Relaxed structures from a DFT study of H2 adsorbed on Mo(110) precovered with 2.3 (Cp) per nm²

They can include metastable forms and reference structures, such as a clean host or a free molecule. Learned potentials proposed many of the starting structures, and made any amorphous part.

A slab (C20H22Mo100), relaxed in rev-vdW-DF2 with the first 50 atoms held:
142
Lattice="13.6343 0 0 -4.5448 12.8545 0 0 0 25" pbc="T T F"
Mo 0 0 6
Mo 2.727 0 6
Mo 5.454 0 6
Mo 8.181 0 6
Mo 10.907 0 6
Mo -0.909 2.571 6
Mo 1.818 2.571 6
Mo 4.545 2.571 6
Mo 7.272 2.571 6
Mo 9.998 2.571 6
Mo -1.818 5.142 6
Mo 0.909 5.142 6
Mo 3.636 5.142 6
Mo 6.363 5.142 6
Mo 9.089 5.142 6
Mo -2.727 7.713 6
Mo 0 7.713 6
Mo 2.727 7.713 6
Mo 5.454 7.713 6
Mo 8.181 7.713 6
Mo -3.636 10.284 6
Mo -0.909 10.284 6
Mo 1.818 10.284 6
Mo 4.545 10.284 6
Mo 7.272 10.284 6
Mo 0.909 1.286 8.226
Mo 3.636 1.286 8.226
Mo 6.363 1.286 8.226
Mo 9.089 1.286 8.226
Mo 11.816 1.286 8.226
Mo 0 3.856 8.226
Mo 2.727 3.856 8.226
Mo 5.454 3.856 8.226
Mo 8.181 3.856 8.226
Mo 10.907 3.856 8.226
Mo -0.909 6.427 8.226
Mo 1.818 6.427 8.226
Mo 4.545 6.427 8.226
Mo 7.272 6.427 8.226
Mo 9.999 6.427 8.226
Mo -1.818 8.998 8.226
Mo 0.909 8.998 8.226
Mo 3.636 8.998 8.226
Mo 6.363 8.998 8.226
Mo 9.089 8.998 8.226
Mo -2.727 11.569 8.226
Mo 0 11.569 8.226
Mo 2.727 11.569 8.226
Mo 5.454 11.569 8.226
Mo 8.181 11.569 8.226
Mo 8.201 0.009 10.44
Mo 4.534 2.556 10.448
Mo 9.992 2.6 10.437
Mo 12.721 2.556 10.447
Mo 6.347 5.121 10.439
Mo 0.91 5.165 10.44
Mo 2.756 7.717 10.437
Mo 8.173 7.702 10.403
Mo 1.805 10.275 10.447
Mo 9.987 10.267 10.439
Mo 2.734 0.01 10.458
Mo 10.925 0.005 10.461
Mo 1.804 2.581 10.481
Mo 7.27 2.573 10.455
Mo -1.796 5.128 10.455
Mo 3.638 5.141 10.455
Mo 9.081 5.16 10.464
Mo -2.716 7.694 10.462
Mo -0.002 7.731 10.46
Mo 5.473 7.711 10.463
Mo -0.933 10.282 10.456
Mo 4.524 10.299 10.455
Mo 7.25 10.288 10.462
Mo 0.923 12.845 10.482
Mo 9.096 12.831 10.456
Mo 10.883 3.856 12.545
Mo 10.051 6.41 12.538
Mo 3.643 8.976 12.546
Mo 6.328 9.042 12.537
Mo 0.908 1.306 12.575
Mo 6.411 1.277 12.646
Mo 9.082 1.283 12.607
Mo 11.853 1.28 12.557
Mo 2.704 3.898 12.644
Mo 5.468 3.878 12.607
Mo 1.818 6.421 12.607
Mo 0.89 9.03 12.557
Mo 9.094 9.005 12.57
Mo 0.018 11.575 12.575
Mo 3.588 1.218 12.668
Mo -0.02 3.855 12.709
Mo 8.145 3.892 12.671
Mo -0.869 6.441 12.709
Mo 4.589 6.405 12.672
Mo 7.298 6.465 12.671
Mo -1.847 8.976 12.694
Mo -2.756 11.528 12.661
Mo 2.732 11.547 12.71
Mo 8.169 11.534 12.695
Mo 5.454 11.614 12.709
H 2.239 1.364 13.958
H -0.37 12.85 13.957
C 6.587 4.162 14.641
C 5.36 5.034 14.64
C 10.138 9.181 14.645
C 8.912 10.047 14.646
C 9.294 0.12 14.651
C 8.1 1.027 14.667
C 7.749 5.082 14.728
C 1.899 5.421 14.671
C 0.641 6.235 14.652
C 5.847 6.434 14.728
C 6.912 0.15 14.761
C 1.478 4.006 14.762
C -0.481 5.27 14.759
C -2.339 10.099 14.75
C 9.392 11.444 14.751
C 4.222 11.591 14.759
C 7.281 6.438 14.91
C -2.813 11.448 14.915
C 0.053 3.938 14.95
C 2.788 11.641 14.951
H 5.944 0.494 15.136
H 2.13 3.211 15.134
H 8.719 4.774 15.132
H 5.237 7.248 15.133
H -1.365 9.793 15.145
H 8.778 12.26 15.147
H 10.176 0.411 15.227
H -1.457 5.542 15.172
H 0.614 7.165 15.226
H 10.131 8.251 15.223
H 8.039 9.729 15.225
H 4.81 10.766 15.172
H 8.149 1.93 15.282
H 6.565 3.27 15.273
H 4.525 4.719 15.273
H 2.732 5.773 15.285
H -2.23 12.273 15.32
H -0.477 3.116 15.429
H 7.843 7.229 15.404
H 2.197 10.864 15.431

A slab (C20H22Mo100), relaxed in rev-vdW-DF2 with the first 50 atoms held:
142
Lattice="13.6343 0 0 -4.5448 12.8545 0 0 0 25" pbc="T T F"
Mo 0 0 6
Mo 2.727 0 6
Mo 5.454 0 6
Mo 8.181 0 6
Mo 10.907 0 6
Mo -0.909 2.571 6
Mo 1.818 2.571 6
Mo 4.545 2.571 6
Mo 7.272 2.571 6
Mo 9.998 2.571 6
Mo -1.818 5.142 6
Mo 0.909 5.142 6
Mo 3.636 5.142 6
Mo 6.363 5.142 6
Mo 9.089 5.142 6
Mo -2.727 7.713 6
Mo 0 7.713 6
Mo 2.727 7.713 6
Mo 5.454 7.713 6
Mo 8.181 7.713 6
Mo -3.636 10.284 6
Mo -0.909 10.284 6
Mo 1.818 10.284 6
Mo 4.545 10.284 6
Mo 7.272 10.284 6
Mo 0.909 1.286 8.226
Mo 3.636 1.286 8.226
Mo 6.363 1.286 8.226
Mo 9.089 1.286 8.226
Mo 11.816 1.286 8.226
Mo 0 3.856 8.226
Mo 2.727 3.856 8.226
Mo 5.454 3.856 8.226
Mo 8.181 3.856 8.226
Mo 10.907 3.856 8.226
Mo -0.909 6.427 8.226
Mo 1.818 6.427 8.226
Mo 4.545 6.427 8.226
Mo 7.272 6.427 8.226
Mo 9.999 6.427 8.226
Mo -1.818 8.998 8.226
Mo 0.909 8.998 8.226
Mo 3.636 8.998 8.226
Mo 6.363 8.998 8.226
Mo 9.089 8.998 8.226
Mo -2.727 11.569 8.226
Mo 0 11.569 8.226
Mo 2.727 11.569 8.226
Mo 5.454 11.569 8.226
Mo 8.181 11.569 8.226
Mo 8.186 0.017 10.445
Mo 1.81 2.558 10.406
Mo 10.025 2.576 10.447
Mo 3.624 5.125 10.441
Mo 11.807 5.159 10.443
Mo -2.709 7.715 10.436
Mo 5.465 7.717 10.429
Mo -0.918 10.304 10.446
Mo 1.807 10.272 10.445
Mo 7.245 10.281 10.429
Mo 9.079 12.834 10.437
Mo 2.719 0.014 10.461
Mo 4.56 2.55 10.46
Mo -0.888 2.571 10.459
Mo 7.268 2.587 10.467
Mo 0.891 5.146 10.456
Mo 6.349 5.147 10.485
Mo 9.083 5.129 10.48
Mo 0.012 7.72 10.47
Mo 2.747 7.696 10.471
Mo 8.2 7.713 10.459
Mo -3.629 10.276 10.467
Mo 4.523 10.291 10.471
Mo 0.934 12.842 10.455
Mo 6.364 12.85 10.451
Mo 3.688 1.257 12.536
Mo -0.041 3.906 12.542
Mo 3.638 8.978 12.544
Mo 9.08 1.238 12.594
Mo 10.908 3.796 12.589
Mo 2.744 3.871 12.57
Mo 7.247 6.425 12.586
Mo 0.924 8.993 12.55
Mo 6.364 8.979 12.556
Mo 9.024 8.986 12.573
Mo -0.019 11.579 12.551
Mo 8.19 11.591 12.618
Mo 11.864 1.248 12.659
Mo 0.946 1.326 12.666
Mo 6.409 1.301 12.702
Mo 5.41 3.808 12.693
Mo 8.251 3.956 12.673
Mo -0.883 6.437 12.684
Mo 1.833 6.368 12.712
Mo 4.553 6.441 12.718
Mo 10.069 6.514 12.682
Mo -1.808 9.034 12.676
Mo 2.697 11.531 12.7
Mo -2.766 11.578 12.684
Mo 5.414 11.581 12.667
H 9.609 3.742 13.985
H 7.678 5.186 13.966
C 9.177 0.164 14.646
C 7.932 1.011 14.637
C 3.751 4.052 14.637
C 2.539 4.944 14.639
C 9.373 11.869 14.635
C 8.125 12.72 14.641
C 13.131 1.275 14.724
C 9.988 8.108 14.668
C -3.119 12.813 14.729
C 6.793 0.075 14.762
C 4.925 4.944 14.766
C 3.047 6.333 14.768
C -2.065 6.423 14.809
C -1.341 7.703 14.768
C -2.337 8.784 14.799
C 4.175 11.613 14.752
C 0.929 1.305 14.907
C 10.149 6.685 14.889
H 9.042 8.611 14.945
C 2.744 11.588 14.946
C 4.482 6.303 14.958
H 12.504 2.079 15.124
H -2.148 12.524 15.143
H 5.82 0.374 15.162
H 7.938 1.944 15.208
H 3.721 3.125 15.22
H 1.666 4.637 15.224
H 5.886 4.608 15.163
H -1.625 5.501 15.193
H 2.45 7.143 15.201
H -0.359 7.82 15.229
H 4.803 10.81 15.153
H 10.012 0.503 15.267
H 9.41 6.012 15.322
H 9.374 10.973 15.262
H 7.303 12.396 15.287
H 1.477 2.109 15.395
H -2.201 9.659 15.439
H 2.191 10.778 15.418
H 5.061 7.08 15.452

A slab (C20H22Mo100), relaxed in rev-vdW-DF2 with the first 50 atoms held:
142
Lattice="13.6343 0 0 -4.5448 12.8545 0 0 0 25" pbc="T T F"
Mo 0 0 6
Mo 2.727 0 6
Mo 5.454 0 6
Mo 8.181 0 6
Mo 10.907 0 6
Mo -0.909 2.571 6
Mo 1.818 2.571 6
Mo 4.545 2.571 6
Mo 7.272 2.571 6
Mo 9.998 2.571 6
Mo -1.818 5.142 6
Mo 0.909 5.142 6
Mo 3.636 5.142 6
Mo 6.363 5.142 6
Mo 9.089 5.142 6
Mo -2.727 7.713 6
Mo 0 7.713 6
Mo 2.727 7.713 6
Mo 5.454 7.713 6
Mo 8.181 7.713 6
Mo -3.636 10.284 6
Mo -0.909 10.284 6
Mo 1.818 10.284 6
Mo 4.545 10.284 6
Mo 7.272 10.284 6
Mo 0.909 1.286 8.226
Mo 3.636 1.286 8.226
Mo 6.363 1.286 8.226
Mo 9.089 1.286 8.226
Mo 11.816 1.286 8.226
Mo 0 3.856 8.226
Mo 2.727 3.856 8.226
Mo 5.454 3.856 8.226
Mo 8.181 3.856 8.226
Mo 10.907 3.856 8.226
Mo -0.909 6.427 8.226
Mo 1.818 6.427 8.226
Mo 4.545 6.427 8.226
Mo 7.272 6.427 8.226
Mo 9.999 6.427 8.226
Mo -1.818 8.998 8.226
Mo 0.909 8.998 8.226
Mo 3.636 8.998 8.226
Mo 6.363 8.998 8.226
Mo 9.089 8.998 8.226
Mo -2.727 11.569 8.226
Mo 0 11.569 8.226
Mo 2.727 11.569 8.226
Mo 5.454 11.569 8.226
Mo 8.181 11.569 8.226
Mo 10.902 0.003 10.423
Mo -0.905 2.597 10.444
Mo 4.538 2.551 10.437
Mo 0.936 5.144 10.425
Mo 6.355 5.134 10.404
Mo 2.718 7.727 10.423
Mo 8.173 7.696 10.445
Mo -3.629 10.293 10.437
Mo 4.554 10.278 10.445
Mo -1.847 12.848 10.435
Mo 0.898 12.848 10.444
Mo 8.169 0.005 10.473
Mo 13.609 0.012 10.479
Mo 1.813 2.568 10.455
Mo 7.26 2.584 10.463
Mo 10.018 2.56 10.459
Mo 3.633 5.141 10.48
Mo 9.1 5.127 10.463
Mo -1.819 5.161 10.469
Mo 0.009 7.692 10.463
Mo 5.443 7.724 10.457
Mo 10.889 7.726 10.459
Mo -0.896 10.277 10.464
Mo 1.835 10.282 10.456
Mo 7.278 10.283 10.482
Mo 8.226 3.836 12.542
Mo 4.556 6.43 12.526
Mo -0.938 6.462 12.544
Mo 3.637 1.297 12.608
Mo 9.053 1.301 12.551
Mo 0.001 3.842 12.598
Mo 7.292 6.46 12.59
Mo -1.793 9.011 12.557
Mo -2.734 11.592 12.567
Mo 0.015 11.559 12.573
Mo 2.687 11.609 12.58
Mo 5.448 11.564 12.639
Mo 8.185 11.566 12.552
Mo 0.864 1.301 12.666
Mo 6.312 1.281 12.709
Mo 11.788 1.275 12.696
Mo 2.759 3.83 12.653
Mo 5.476 3.886 12.683
Mo 10.949 3.876 12.708
Mo 1.827 6.447 12.708
Mo 9.962 6.42 12.713
Mo 0.909 9.018 12.678
Mo 3.628 8.998 12.681
Mo 6.387 8.958 12.686
Mo 9.128 9.03 12.704
H 4.881 11.761 14.446
H 5.713 11.464 14.506
C 4.803 1.512 14.647
C -1.124 3.637 14.65
C 8.361 6.685 14.642
C 3.456 7.129 14.639
C 7.145 7.579 14.641
C 3.554 2.345 14.652
C 5.938 2.46 14.75
C 0.107 2.777 14.658
C 3.995 3.758 14.735
C -0.363 1.375 14.755
C 11.357 2.71 14.753
C 9.536 7.585 14.756
C 1.273 7.905 14.791
C 3.554 8.586 14.832
C 7.654 8.967 14.758
C 2.175 9.068 14.781
C 11.839 1.36 14.936
C 5.429 3.804 14.92
H 4.303 6.481 14.921
C 2.073 6.685 14.865
C 9.084 8.944 14.947
H 0.256 0.566 15.157
H 4.815 0.589 15.232
H 6.908 2.174 15.166
H 10.389 3.014 15.161
H 3.359 4.534 15.166
H -1.117 4.559 15.238
H 8.33 5.773 15.247
H 10.495 7.257 15.169
H 0.27 7.955 15.216
H 7.054 9.784 15.167
H 1.885 10.027 15.21
H 2.722 2.009 15.278
H 0.953 3.102 15.271
H 6.294 7.28 15.261
H 11.279 0.559 15.415
H 5.969 4.606 15.423
H 4.321 9.061 15.448
H 9.663 9.731 15.426
H 1.785 5.837 15.49

A slab (C20H22Mo100), relaxed in rev-vdW-DF2 with the first 50 atoms held:
142
Lattice="13.6343 0 0 -4.5448 12.8545 0 0 0 25" pbc="T T F"
Mo 0 0 6
Mo 2.727 0 6
Mo 5.454 0 6
Mo 8.181 0 6
Mo 10.907 0 6
Mo -0.909 2.571 6
Mo 1.818 2.571 6
Mo 4.545 2.571 6
Mo 7.272 2.571 6
Mo 9.998 2.571 6
Mo -1.818 5.142 6
Mo 0.909 5.142 6
Mo 3.636 5.142 6
Mo 6.363 5.142 6
Mo 9.089 5.142 6
Mo -2.727 7.713 6
Mo 0 7.713 6
Mo 2.727 7.713 6
Mo 5.454 7.713 6
Mo 8.181 7.713 6
Mo -3.636 10.284 6
Mo -0.909 10.284 6
Mo 1.818 10.284 6
Mo 4.545 10.284 6
Mo 7.272 10.284 6
Mo 0.909 1.286 8.226
Mo 3.636 1.286 8.226
Mo 6.363 1.286 8.226
Mo 9.089 1.286 8.226
Mo 11.816 1.286 8.226
Mo 0 3.856 8.226
Mo 2.727 3.856 8.226
Mo 5.454 3.856 8.226
Mo 8.181 3.856 8.226
Mo 10.907 3.856 8.226
Mo -0.909 6.427 8.226
Mo 1.818 6.427 8.226
Mo 4.545 6.427 8.226
Mo 7.272 6.427 8.226
Mo 9.999 6.427 8.226
Mo -1.818 8.998 8.226
Mo 0.909 8.998 8.226
Mo 3.636 8.998 8.226
Mo 6.363 8.998 8.226
Mo 9.089 8.998 8.226
Mo -2.727 11.569 8.226
Mo 0 11.569 8.226
Mo 2.727 11.569 8.226
Mo 5.454 11.569 8.226
Mo 8.181 11.569 8.226
Mo 2.726 0 10.418
Mo 8.199 0.018 10.445
Mo 4.546 2.558 10.438
Mo 9.988 2.608 10.445
Mo 12.704 2.55 10.42
Mo -1.811 5.139 10.446
Mo 6.344 5.125 10.44
Mo 2.756 7.712 10.447
Mo 8.176 7.701 10.409
Mo 1.811 10.277 10.446
Mo 9.982 10.267 10.442
Mo 10.918 0.001 10.464
Mo 1.824 2.57 10.466
Mo 7.271 2.573 10.462
Mo 3.627 5.134 10.47
Mo 0.908 5.168 10.452
Mo 9.079 5.156 10.476
Mo -2.709 7.694 10.472
Mo 0.015 7.727 10.462
Mo 5.471 7.707 10.462
Mo -0.928 10.295 10.474
Mo 4.521 10.298 10.457
Mo 7.249 10.291 10.462
Mo -4.525 12.843 10.471
Mo 0.913 12.846 10.486
Mo 11.842 1.263 12.542
Mo 10.034 6.426 12.549
Mo 3.633 8.954 12.548
Mo 6.325 9.044 12.539
Mo -0.008 11.559 12.549
Mo 0.893 1.297 12.56
Mo 3.638 1.313 12.645
Mo 9.08 1.291 12.614
Mo -0.043 3.806 12.555
Mo 2.703 3.896 12.648
Mo 5.474 3.898 12.609
Mo 10.92 3.895 12.598
Mo 0.902 9.015 12.552
Mo 9.1 9.028 12.579
Mo 6.399 1.251 12.671
Mo 8.142 3.892 12.675
Mo 1.811 6.356 12.668
Mo 4.562 6.402 12.695
Mo 7.299 6.475 12.674
Mo -1.865 8.991 12.702
Mo 2.719 11.536 12.71
Mo 8.183 11.529 12.714
Mo -2.713 11.598 12.693
Mo 5.446 11.605 12.709
Mo -0.888 6.473 12.789
H 3.226 1.82 14.395
H 3.862 1.154 14.485
C 9.25 0.126 14.648
C 6.549 4.176 14.644
C 1.47 5.045 14.644
C 5.332 5.067 14.643
C 10.201 9.224 14.629
C 8.964 10.089 14.639
C 8.031 1.005 14.66
C 0.459 3.952 14.708
C -0.872 4.568 14.676
C 7.724 5.08 14.735
C 0.682 6.335 14.7
C 5.839 6.459 14.738
C -2.28 10.151 14.747
C 4.211 11.584 14.75
C 6.863 0.095 14.754
C 9.437 11.489 14.756
C -0.749 6.022 14.896
C 7.274 6.442 14.916
C -2.761 11.502 14.931
C 2.777 11.594 14.945
H 11.879 4.027 15.052
H 8.69 4.76 15.14
H 5.237 7.277 15.146
H 5.895 0.413 15.15
H 10.115 0.435 15.241
H 1.1 7.205 15.215
H 10.194 8.304 15.225
H -1.316 9.843 15.166
H 8.11 9.764 15.243
H 4.82 10.771 15.157
H 8.819 12.287 15.182
H 8.058 1.901 15.287
H 0.652 3.035 15.269
H 6.514 3.284 15.278
H 4.488 4.764 15.269
H 2.342 4.972 15.306
H 7.847 7.227 15.407
H 2.211 10.807 15.439
H -2.202 12.299 15.416
H -1.365 6.548 15.629

A slab (C20H22Mo100), relaxed in rev-vdW-DF2 with the first 50 atoms held:
142
Lattice="13.6343 0 0 -4.5448 12.8545 0 0 0 25" pbc="T T F"
Mo 0 0 6
Mo 2.727 0 6
Mo 5.454 0 6
Mo 8.181 0 6
Mo 10.907 0 6
Mo -0.909 2.571 6
Mo 1.818 2.571 6
Mo 4.545 2.571 6
Mo 7.272 2.571 6
Mo 9.998 2.571 6
Mo -1.818 5.142 6
Mo 0.909 5.142 6
Mo 3.636 5.142 6
Mo 6.363 5.142 6
Mo 9.089 5.142 6
Mo -2.727 7.713 6
Mo 0 7.713 6
Mo 2.727 7.713 6
Mo 5.454 7.713 6
Mo 8.181 7.713 6
Mo -3.636 10.284 6
Mo -0.909 10.284 6
Mo 1.818 10.284 6
Mo 4.545 10.284 6
Mo 7.272 10.284 6
Mo 0.909 1.286 8.226
Mo 3.636 1.286 8.226
Mo 6.363 1.286 8.226
Mo 9.089 1.286 8.226
Mo 11.816 1.286 8.226
Mo 0 3.856 8.226
Mo 2.727 3.856 8.226
Mo 5.454 3.856 8.226
Mo 8.181 3.856 8.226
Mo 10.907 3.856 8.226
Mo -0.909 6.427 8.226
Mo 1.818 6.427 8.226
Mo 4.545 6.427 8.226
Mo 7.272 6.427 8.226
Mo 9.999 6.427 8.226
Mo -1.818 8.998 8.226
Mo 0.909 8.998 8.226
Mo 3.636 8.998 8.226
Mo 6.363 8.998 8.226
Mo 9.089 8.998 8.226
Mo -2.727 11.569 8.226
Mo 0 11.569 8.226
Mo 2.727 11.569 8.226
Mo 5.454 11.569 8.226
Mo 8.181 11.569 8.226
Mo 2.745 0.012 10.444
Mo 10.913 0.008 10.427
Mo 4.533 2.599 10.438
Mo 7.263 2.56 10.444
Mo 0.895 5.122 10.438
Mo 9.095 5.163 10.445
Mo -2.695 7.711 10.438
Mo 2.72 7.703 10.409
Mo 4.532 10.265 10.447
Mo 9.992 10.272 10.444
Mo 5.47 0.005 10.466
Mo 1.811 2.572 10.459
Mo 9.979 2.58 10.475
Mo 12.714 2.556 10.452
Mo -1.815 5.136 10.46
Mo 6.384 5.128 10.455
Mo 3.627 5.16 10.461
Mo 0.02 7.71 10.461
Mo 5.47 7.697 10.462
Mo 8.181 7.729 10.465
Mo -0.929 10.299 10.455
Mo 1.797 10.293 10.464
Mo 7.251 10.296 10.475
Mo -4.53 12.84 10.475
Mo 3.655 12.839 10.476
Mo 9.09 1.272 12.544
Mo 5.419 3.852 12.545
Mo 4.602 6.41 12.535
Mo -1.809 8.965 12.546
Mo 0.875 9.047 12.536
Mo 8.168 11.565 12.543
Mo 3.612 1.275 12.618
Mo 6.374 1.282 12.552
Mo 11.814 1.284 12.552
Mo 0.013 3.878 12.63
Mo 9.997 6.402 12.617
Mo 3.657 9.027 12.58
Mo 9.083 9.008 12.55
Mo 0.941 1.252 12.674
Mo 8.147 3.828 12.701
Mo 2.687 3.888 12.668
Mo 10.863 3.877 12.676
Mo -0.865 6.402 12.67
Mo 7.312 6.433 12.712
Mo 1.853 6.476 12.663
Mo 6.325 8.981 12.712
Mo -2.744 11.53 12.701
Mo 2.725 11.527 12.716
Mo -0.008 11.61 12.714
Mo 5.476 11.599 12.714
C 3.758 0.107 14.644
C 1.158 4.19 14.639
C -0.07 5.064 14.639
C 8.848 6.155 14.645
C 4.73 9.231 14.636
C 3.499 10.104 14.637
C 1.368 0.079 14.748
C 2.536 0.989 14.653
C 2.321 5.11 14.72
C 7.694 5.226 14.748
C 10.083 5.293 14.655
C 0.419 6.465 14.721
C -1.283 11.566 14.746
C 9.61 3.89 14.751
C 5.889 10.148 14.759
C 3.982 11.502 14.758
C 8.177 3.876 14.938
C 1.853 6.466 14.902
C 5.416 11.502 14.949
C -2.718 11.577 14.937
H 3.291 4.8 15.122
H -0.189 7.28 15.125
H 0.401 0.398 15.152
H 10.229 3.083 15.156
H 6.727 5.532 15.157
H 8.857 7.068 15.248
H 4.712 8.315 15.236
H 2.643 9.783 15.239
H 6.848 9.831 15.181
H -0.679 10.753 15.159
H 3.369 12.303 15.183
H 4.613 0.418 15.252
H 2.567 1.881 15.285
H 1.137 3.306 15.282
H -0.897 4.756 15.286
H 10.915 5.616 15.286
H 7.619 3.079 15.426
H 2.419 7.259 15.389
H -3.286 10.788 15.426
H 5.975 12.289 15.453
H 1.334 11.503 16.736
H 1.361 11.555 17.485

A slab (C20H22Mo100), relaxed in rev-vdW-DF2 with the first 50 atoms held:
142
Lattice="13.6343 0 0 -4.5448 12.8545 0 0 0 25" pbc="T T F"
Mo 0 0 6
Mo 2.727 0 6
Mo 5.454 0 6
Mo 8.181 0 6
Mo 10.907 0 6
Mo -0.909 2.571 6
Mo 1.818 2.571 6
Mo 4.545 2.571 6
Mo 7.272 2.571 6
Mo 9.998 2.571 6
Mo -1.818 5.142 6
Mo 0.909 5.142 6
Mo 3.636 5.142 6
Mo 6.363 5.142 6
Mo 9.089 5.142 6
Mo -2.727 7.713 6
Mo 0 7.713 6
Mo 2.727 7.713 6
Mo 5.454 7.713 6
Mo 8.181 7.713 6
Mo -3.636 10.284 6
Mo -0.909 10.284 6
Mo 1.818 10.284 6
Mo 4.545 10.284 6
Mo 7.272 10.284 6
Mo 0.909 1.286 8.226
Mo 3.636 1.286 8.226
Mo 6.363 1.286 8.226
Mo 9.089 1.286 8.226
Mo 11.816 1.286 8.226
Mo 0 3.856 8.226
Mo 2.727 3.856 8.226
Mo 5.454 3.856 8.226
Mo 8.181 3.856 8.226
Mo 10.907 3.856 8.226
Mo -0.909 6.427 8.226
Mo 1.818 6.427 8.226
Mo 4.545 6.427 8.226
Mo 7.272 6.427 8.226
Mo 9.999 6.427 8.226
Mo -1.818 8.998 8.226
Mo 0.909 8.998 8.226
Mo 3.636 8.998 8.226
Mo 6.363 8.998 8.226
Mo 9.089 8.998 8.226
Mo -2.727 11.569 8.226
Mo 0 11.569 8.226
Mo 2.727 11.569 8.226
Mo 5.454 11.569 8.226
Mo 8.181 11.569 8.226
Mo 2.744 0.013 10.446
Mo 10.912 0.007 10.428
Mo 4.532 2.6 10.439
Mo 7.263 2.561 10.443
Mo 0.896 5.123 10.44
Mo 9.096 5.162 10.446
Mo -2.695 7.71 10.439
Mo 2.72 7.703 10.409
Mo 4.532 10.265 10.447
Mo 9.992 10.272 10.443
Mo 5.469 0.005 10.466
Mo 1.811 2.572 10.46
Mo 9.98 2.579 10.475
Mo 12.714 2.555 10.453
Mo -1.814 5.135 10.46
Mo 6.384 5.128 10.455
Mo 3.627 5.161 10.46
Mo 0.02 7.711 10.46
Mo 5.469 7.697 10.463
Mo 8.181 7.729 10.466
Mo -0.929 10.299 10.456
Mo 1.798 10.293 10.462
Mo 7.252 10.295 10.476
Mo -4.531 12.84 10.475
Mo 3.654 12.84 10.476
Mo 9.091 1.273 12.543
Mo 5.418 3.851 12.545
Mo 4.602 6.411 12.535
Mo -1.811 8.963 12.545
Mo 0.874 9.047 12.535
Mo 8.168 11.565 12.543
Mo 3.61 1.274 12.619
Mo 6.374 1.283 12.55
Mo 11.815 1.283 12.552
Mo 0.014 3.877 12.634
Mo 9.996 6.399 12.619
Mo 3.657 9.029 12.579
Mo 9.083 9.009 12.55
Mo 0.946 1.252 12.678
Mo 8.147 3.825 12.702
Mo 2.686 3.888 12.671
Mo 10.864 3.881 12.679
Mo -0.865 6.4 12.671
Mo 7.315 6.433 12.713
Mo 1.854 6.478 12.664
Mo 6.323 8.982 12.716
Mo -2.745 11.527 12.702
Mo 2.725 11.527 12.715
Mo -0.009 11.611 12.713
Mo 5.476 11.601 12.717
C 3.754 0.107 14.642
C 1.168 4.199 14.637
C -0.065 5.071 14.637
C 8.849 6.145 14.642
C 4.731 9.237 14.633
C 3.497 10.109 14.633
C 1.364 0.065 14.75
C 2.526 0.983 14.652
C 2.328 5.124 14.72
C 7.692 5.22 14.745
C 10.083 5.278 14.652
C 0.421 6.473 14.719
C -1.279 11.563 14.745
C 9.604 3.876 14.751
C 5.889 10.158 14.757
C 3.978 11.508 14.757
C 8.17 3.868 14.938
C 1.855 6.477 14.903
C -2.713 11.565 14.938
C 5.412 11.51 14.951
H 3.299 4.82 15.123
H -0.19 7.287 15.122
H 0.396 0.377 15.156
H 10.219 3.068 15.158
H 6.726 5.527 15.157
H 4.714 8.323 15.236
H 2.641 9.788 15.238
H 6.848 9.844 15.183
H -0.668 10.754 15.156
H 3.362 12.307 15.182
H 4.608 0.421 15.251
H 2.551 1.872 15.287
H 1.15 3.319 15.286
H -0.888 4.761 15.287
H 10.914 5.597 15.286
H 8.861 7.054 15.251
H 7.61 3.074 15.427
H 2.417 7.271 15.392
H -3.276 10.774 15.427
H 5.967 12.296 15.459
H 5.055 6.738 17.126
H 4.896 6.037 17.348
